Relaxed structures: amorphous Y67Hf19Zr14 oxide

A learned potential made each cell by melting and quenching, and DFT then relaxed it at 0 K.

A cell of the glass, with its volume free (Hf7O60Y24Zr5), relaxed in r2SCAN+rVV10:
96
Lattice="10.9359 0 0 0 10.9359 0 0 0 10.9359" pbc="T T T"
O 2.339 10.395 0.048
O 7.943 0.861 0.204
Hf 8.672 4.75 0.241
Y 5.502 5.101 0.233
Y 1.604 6.785 0.414
O 0.109 8.497 0.423
O 8.415 8.135 0.479
O 10.323 3.472 0.9
O 7.196 3.606 1.029
O 3.246 5.192 1.04
Y 7.323 9.812 1.156
Zr 0.618 10.263 1.251
Y 3.372 2.894 1.41
Y 3.943 9.859 1.613
O 4.773 1.116 1.685
Zr 9.174 1.844 1.695
O 8.861 5.482 2.131
Y 9.752 7.488 2.064
O 2.97 7.814 2.073
O 5.703 6.213 2.236
O 0.657 6.306 2.441
O 10.646 0.801 2.629
O 1.564 2.785 2.554
O 7.927 0.429 2.738
O 2.157 10.558 2.74
O 5.743 9.614 2.845
Hf 3.715 5.943 2.856
O 4.543 4.008 3.048
O 10.851 9.225 2.985
Y 10.896 4.328 3.22
O 8.992 3.003 3.28
Y 7.137 4.348 3.284
Y 5.93 0.845 3.634
O 8.42 8.453 3.604
Hf 1.501 1.279 3.839
Y 6.38 7.637 3.818
Y 1.733 8.373 3.857
O 2.443 5.234 4.294
Y 9.33 10.446 4.266
O 4.226 7.304 4.432
O 3.445 1.428 4.559
O 6.215 2.803 4.708
O 7.428 5.912 4.701
O 1.013 2.942 5.097
Y 3.922 3.529 5.152
O 0.381 0.372 5.367
O 0.393 7.598 5.405
O 7.148 0.369 5.506
O 10.137 5.144 5.47
Y 9.083 7.192 5.537
O 2.807 9.562 5.458
Y 1.299 5.544 6.104
O 6.43 8.037 6.055
Zr 4.241 8.283 6.212
O 9.276 9.362 6.191
Zr 6.849 2.195 6.624
Y 3.476 0.487 6.668
Hf 0.21 2 6.702
O 9.095 2.23 6.85
O 4.792 2.325 6.936
O 3.175 4.702 7.036
O 2.542 7.315 6.954
Y 0.603 9.264 6.957
Y 7.258 9.818 7.129
O 4.977 9.995 7.202
O 7.022 4.128 7.254
Y 9.168 4.425 7.384
O 2.046 1.86 7.613
O 0.319 3.852 7.838
O 8.664 6.669 7.778
Y 6.502 6.128 7.955
O 10.919 0.494 8.148
O 4.861 7.606 8.118
O 2.276 10.106 8.151
O 6.965 1.014 8.367
Hf 3.248 6.354 8.584
O 0.134 8 8.593
Y 3.588 3.198 8.686
O 8.515 9.559 8.998
O 4.804 5.189 9.078
Y 9.041 0.874 9.212
O 3.877 0.899 9.261
Y 4.067 9.478 9.276
Hf 1.648 0.67 9.435
O 9.262 3.448 9.529
Zr 9.413 7.792 9.53
O 1.86 5.271 9.593
Hf 0.347 3.96 9.921
O 7.341 5.82 10.066
O 3.15 7.672 10.103
O 1.838 2.603 10.251
Y 5.779 1.284 10.452
O 10.334 5.858 10.478
O 4.729 3.138 10.623
O 10.781 0.601 10.792
O 5.5 9.96 10.877

A cell of the glass, with its volume free (Hf7O63Y26Zr5), relaxed in r2SCAN+rVV10:
101
Lattice="11.1553 0 0 0 11.1553 0 0 0 11.1553" pbc="T T T"
O 10.631 3.016 0.046
O 6.636 1.051 0.065
Zr 7.078 6.681 0.108
O 5.421 7.982 0.251
O 0.786 0.425 0.48
Y 6.649 9.981 0.502
Y 2.011 9.712 0.842
O 4.032 10.604 0.838
Y 9.748 1.008 0.876
O 2.426 7.459 0.924
Y 6.718 3.002 1.145
Hf 10.352 4.91 1.055
O 5.929 5.263 1.079
O 4.588 2.314 1.388
O 8.82 10.354 1.441
Y 1.427 2.345 1.625
Y 9.529 8.274 1.58
Y 4.016 6.409 2.021
O 10.877 6.507 2.131
O 7.564 7.266 2.068
O 8.72 4.31 2.17
O 8.259 1.817 2.33
O 0.127 3.873 2.581
O 6.417 10.123 2.65
O 2.934 4.513 2.68
O 10.783 1.362 2.964
Y 4.359 10.893 3.037
O 2.123 9.816 3.182
O 2.62 1.472 3.263
Zr 4.181 2.904 3.309
O 6.081 3.622 3.319
Y 7.18 5.442 3.325
Hf 9.498 2.946 3.571
O 9.027 8.85 3.622
Y 8.358 11.016 3.605
Y 0.99 5.555 3.709
O 5.324 6.49 3.848
O 2.672 6.972 3.902
Y 6.631 8.404 3.98
O 5.317 1.287 4.082
Y 0.986 0.261 4.392
O 4.62 9.174 4.447
O 8.165 4.186 4.842
Hf 2.755 8.753 4.863
O 8.572 1.666 4.967
O 10.644 3.882 5.155
O 10.209 10.79 5.245
O 10.702 6.644 5.304
Y 6.525 2.499 5.431
O 4.207 3.376 5.442
O 7.897 6.838 5.468
O 7.387 9.858 5.482
Y 4.068 5.662 5.553
Y 9.64 8.722 5.638
O 1.864 5.166 5.858
O 0.836 8.716 5.897
O 2.692 10.64 5.905
O 1.119 1.751 5.986
Zr 9.329 5.311 6.025
O 5.452 0.841 6.731
Y 3.37 1.493 6.741
Hf 0.835 3.576 6.73
O 2.99 7.54 6.659
Y 9.7 1.028 6.83
Hf 1.025 6.871 6.8
O 5.777 5.471 6.859
Hf 6.404 10.355 7.19
O 10.971 5.248 7.541
Hf 7.117 7.006 7.453
O 7.527 2.439 7.59
O 5.71 8.467 7.571
O 8.768 8.163 7.702
O 8.357 5.283 7.826
O 8.206 10.93 7.846
Y 1.83 9.8 7.862
O 2.357 3.246 7.968
O 10.68 2.655 8.109
O 11.141 10.813 8.249
O 0.531 7.851 8.494
Y 6.476 4.155 8.561
O 2.75 0.542 8.712
Y 9.802 4.335 9.332
O 6.355 6.382 9.317
Y 9.706 9.369 9.325
O 5.98 10.798 9.268
Zr 7.53 1.224 9.356
Y 4.485 7.917 9.426
O 4.896 3.032 9.492
O 3.044 6.286 9.488
Y 0.8 1.391 9.551
Y 3.057 4.138 9.741
O 2.615 9.001 9.821
O 9.301 0.537 9.972
O 7.821 3.225 10.133
Zr 1.336 7.201 10.365
Y 4.295 1.092 10.535
O 0.512 5.343 10.543
O 2.366 2.449 10.812
O 8.137 8.504 10.763
O 8.952 5.753 10.971
O 11.153 8.673 11.091

A cell of the glass, with its volume free (Hf7O60Y24Zr5), relaxed in r2SCAN+rVV10:
96
Lattice="10.8803 0 0 0 10.8803 0 0 0 10.8803" pbc="T T T"
Zr 4.516 1.153 0.129
O 10.046 0.855 0.249
O 2.274 0.674 0.338
O 4.838 6.59 0.252
Y 9.553 3.042 0.359
Y 2.118 3.455 0.506
O 4.546 9.883 0.463
Y 5.642 4.406 0.725
O 1.684 8.178 0.819
Y 8.817 9.904 0.809
O 7.698 3.789 1.195
Y 3.13 6.41 1.614
O 5.083 2.263 1.735
Y 5.975 8.173 1.788
O 0.411 3.218 1.925
O 3.623 4.348 1.926
Zr 8.535 5.599 1.946
O 8.238 7.591 1.867
O 10.858 6.266 2.018
O 6.479 5.77 2.349
O 7.3 9.969 2.374
Y 0.245 0.993 2.483
Y 6.835 1.23 2.493
O 10.31 9.729 2.544
O 8.968 1.663 2.58
O 3.984 8.139 2.66
Y 1.016 8.275 3.146
O 2.34 1.242 3.692
Y 4.245 3.11 3.768
O 8.94 4.868 3.768
O 2.272 6.488 3.788
Y 8.609 8.688 3.796
O 5.302 0.47 3.906
Y 0.493 5.063 3.903
O 6.646 2.871 4.329
O 5.995 7.707 4.36
Y 8.943 2.726 4.516
O 10.492 7.391 4.458
O 10.684 1.022 4.636
O 2.287 3.764 4.615
Hf 3.974 7.594 4.627
O 2.422 9.121 4.624
Y 6.704 5.568 4.669
Hf 3.55 0 4.771
O 4.455 5.342 4.798
O 10.721 3.478 5.424
O 8.222 7.152 5.399
O 7.948 10.062 5.394
Hf 1.387 2.083 5.573
O 4.199 1.853 5.786
Y 6.341 1.027 5.885
O 4.567 9.393 5.939
Hf 2.828 5.09 6.177
Y 9.82 0.024 6.339
O 0.819 5.682 6.265
O 2.256 0.307 6.387
O 8.352 1.705 6.447
Zr 9.998 6.881 6.41
Y 6.752 8.462 6.481
O 3.298 7.075 6.622
O 6.41 5.667 6.84
O 0.128 8.86 6.753
O 2.036 3.32 7.131
Y 2.459 9.109 7.118
O 0.145 1.625 7.347
O 9.055 5.169 7.277
O 6.194 2.54 7.796
Y 10.773 3.854 7.751
O 3.992 4.669 7.77
O 6.537 10.475 7.825
O 8.726 7.978 7.887
Y 3.948 2.462 7.958
Zr 7.269 4.3 7.952
O 6.069 7.875 8.499
Hf 10.406 8.79 8.717
O 9.529 10.647 8.665
Y 7.773 1.191 8.791
Y 4.52 6.424 8.841
O 0.233 6.863 8.78
O 4.139 0.408 9.097
O 8.753 3.096 9.089
O 3.666 8.607 9.141
O 1.315 9.79 9.122
Y 0.516 0.981 9.392
Hf 5.562 9.642 9.39
O 6.551 5.218 9.587
Y 7.855 7.096 9.713
O 0.572 3.12 9.848
O 4.043 2.976 10.226
O 6.536 0.756 10.628
O 9.811 8.286 10.582
O 7.024 8.891 10.644
Hf 2.657 9.558 10.651
O 1.952 5.535 10.798
O 9.352 5.519 10.836
Zr 0.235 6.579 10.869

A cell of the glass, with its volume free (Hf7O60Y24Zr5), relaxed in r2SCAN+rVV10:
96
Lattice="11.0289 0 0 0 11.0289 0 0 0 11.0289" pbc="T T T"
O 7.365 4.339 0.124
O 3.973 4.918 0.055
O 7.95 0.197 0.232
O 3.015 7.725 0.317
Y 1.57 9.307 0.278
Hf 6.566 9.679 0.443
Hf 2.297 3.487 0.504
O 0.846 2.085 0.657
O 6.093 7.695 0.692
Hf 5.586 3.704 0.755
Y 10.744 5.96 0.753
O 3.96 2.334 0.951
Y 8.563 2.699 0.975
Hf 9.574 10.062 1.05
O 10.89 8.161 1.332
O 8.749 6.233 1.661
Y 3.903 6.559 1.844
O 6.57 2.312 1.918
O 10.182 3.863 1.962
O 5.58 10.566 1.985
O 0.403 10.481 2.052
O 9.238 0.877 2.204
O 2.218 4.791 2.219
O 5.673 5.144 2.201
O 8.064 9.357 2.358
Y 0.129 1.683 2.673
Y 7.208 7.353 2.688
Y 4.453 1.463 2.909
O 2.506 8.336 2.954
Y 7.42 0.271 3.189
Zr 0.628 8.747 3.288
O 2.141 2.008 3.422
O 5.169 7.344 3.509
Y 9.563 5.227 3.623
O 4.318 3.373 3.976
Zr 2.415 3.991 4.108
O 10.705 7.185 4.095
Y 5.574 5.127 4.41
O 3.709 0.034 4.538
O 6.227 1.524 4.531
O 7.711 6.099 4.475
Y 4.092 8.873 4.527
O 9.057 3.4 4.697
O 0.453 4.718 4.78
O 0.543 10.036 4.841
O 3.397 5.577 5.003
O 10.846 1.494 5.124
O 8.489 0.326 5.247
Y 1.854 0.794 5.413
Hf 7.769 2.267 5.715
O 5.769 9.613 5.869
O 1.857 2.95 5.955
Hf 10.745 3.278 6.069
O 6.556 3.992 6.142
O 2.552 8.108 6.053
Y 5.09 0.616 6.201
Y 0.432 6.744 6.152
Zr 10.099 10.609 6.296
O 5.623 6.838 6.371
Y 7.69 6.075 6.75
Zr 3.707 6.503 6.807
O 9.851 5.27 6.927
O 10.475 8.58 6.896
O 9.093 2.586 7.23
O 0.796 0.183 7.402
O 6.69 1.608 7.401
O 4.19 2.268 7.556
O 1.884 5.806 7.578
O 3.955 10.564 7.723
Y 2.468 3.648 7.91
Y 5.774 8.833 7.877
Y 2.142 9.4 8.001
O 8.995 10.518 8.039
O 0.286 3.247 8.126
Hf 5.799 3.496 8.054
O 4.345 4.933 8.149
O 7.618 7.601 8.403
O 3.879 7.823 8.421
O 7.515 4.691 8.525
Zr 9.534 4.15 8.776
Y 9.754 8.623 9.031
Y 7.833 0.911 9.161
Y 4.126 0.938 9.507
O 1.01 8.104 9.454
Y 0.542 1.274 9.61
O 2.492 2.476 9.698
O 5.939 10.347 9.67
O 5.862 2.511 9.84
Y 2.708 6.398 9.751
O 9.378 2.422 9.943
O 9.671 5.915 9.887
O 2.312 10.762 9.901
O 10.612 10.376 10.38
O 1.247 4.922 10.535
Y 7.582 6.438 10.495
O 8.434 8.696 10.85

A cell of the glass, with its volume free (Hf7O65Y26Zr6), relaxed in r2SCAN+rVV10:
104
Lattice="11.2816 0 0 0 11.2816 0 0 0 11.2816" pbc="T T T"
Y 8.84 7.603 0.012
Zr 7.277 10.572 0.249
O 6.938 6.612 0.358
Y 9.036 2.018 0.568
O 4.786 3.78 0.598
Hf 10.566 10.253 0.603
O 5.627 9.519 0.698
Y 2.53 7.277 0.872
O 7.686 3.761 1.107
Y 2.676 10.798 1.148
Y 5.367 1.709 1.161
O 8.733 9.423 1.339
O 1.654 1.874 1.483
O 9.622 5.99 1.454
O 7.376 0.729 1.688
O 0.969 5.899 1.658
Y 5.586 5.636 1.795
Y 2.641 3.843 1.998
O 0.186 8.796 1.955
O 10.312 0.353 2.116
O 10.266 3.089 2.095
O 4.398 0.155 2.4
O 2.928 8.885 2.53
Hf 8.803 4.374 2.712
O 3.506 5.738 2.664
Hf 10.887 6.894 2.883
Zr 0.325 1.725 2.972
Y 5.122 9.371 2.981
O 4.344 2.772 3.134
O 5.644 7.344 3.059
O 1.781 0.129 3.388
O 7.043 5.152 3.45
Y 8.948 10.147 3.531
O 1.307 3.513 3.755
O 9.287 7.815 3.77
Hf 1.336 9.462 3.765
O 10.264 5.25 4.026
O 8.385 2.985 4.143
Zr 3.817 0.99 4.201
O 1.051 7.362 4.328
O 6.968 9.394 4.264
Y 7.297 7.2 4.442
O 10.812 9.923 4.577
Y 6.165 3.422 4.707
Y 3.049 6.038 4.749
O 5.669 1.331 4.835
O 4.374 10.324 5
O 10.959 1.926 5.064
O 8.44 0.176 5.263
Zr 0.012 4.071 5.27
O 1.766 9.693 5.672
O 2.689 1.585 5.815
Hf 8.908 1.996 5.847
O 4.479 4.404 5.841
Y 6.404 10.901 5.831
O 4.378 7.22 5.936
O 1.584 4.89 6.257
O 7.43 6.044 6.347
Y 11.064 8.455 6.285
O 7.182 2.799 6.553
Y 1.053 0.308 6.689
O 9.977 3.602 6.78
Y 3.524 9.071 6.795
Y 2.997 3.286 7.094
O 10.648 6.465 7.218
O 8.845 8.539 7.273
Y 5.398 5.844 7.358
O 1.691 7.911 7.58
O 5.806 0.326 7.777
Hf 8.668 6.667 7.814
O 11.119 10.079 7.797
O 9.058 1.18 7.858
Hf 1.236 6.044 8.214
O 2.574 10.717 8.206
O 0.728 1.807 8.264
O 3.243 5.364 8.354
Y 6.829 2.072 8.566
O 4.8 8.954 8.566
Zr 10.304 2.809 8.705
Y 9.182 10.26 8.719
O 0.267 4.454 8.924
O 6.825 6.602 8.872
O 5.747 4.093 9.048
O 3.416 2.632 9.09
Y 1.288 9.204 9.438
Y 4.428 11.035 9.354
O 8.46 3.032 9.76
O 9.253 5.976 9.77
O 7.615 9.135 10.042
Zr 3.899 4.378 10.125
O 1.169 6.796 10.122
Y 5.583 7.958 10.308
O 10.434 8.949 10.317
Y 1.684 1.879 10.388
Y 7.386 4.856 10.355
O 6.329 0.818 10.464
O 9.212 0.077 10.744
O 10.876 2.713 10.713
O 2.925 9.115 10.938
O 0.91 11.018 10.996
O 3.662 0.88 11.123
O 2.115 4.068 11.1
Y 11.277 5.012 11.1
O 4.228 6.31 11.089
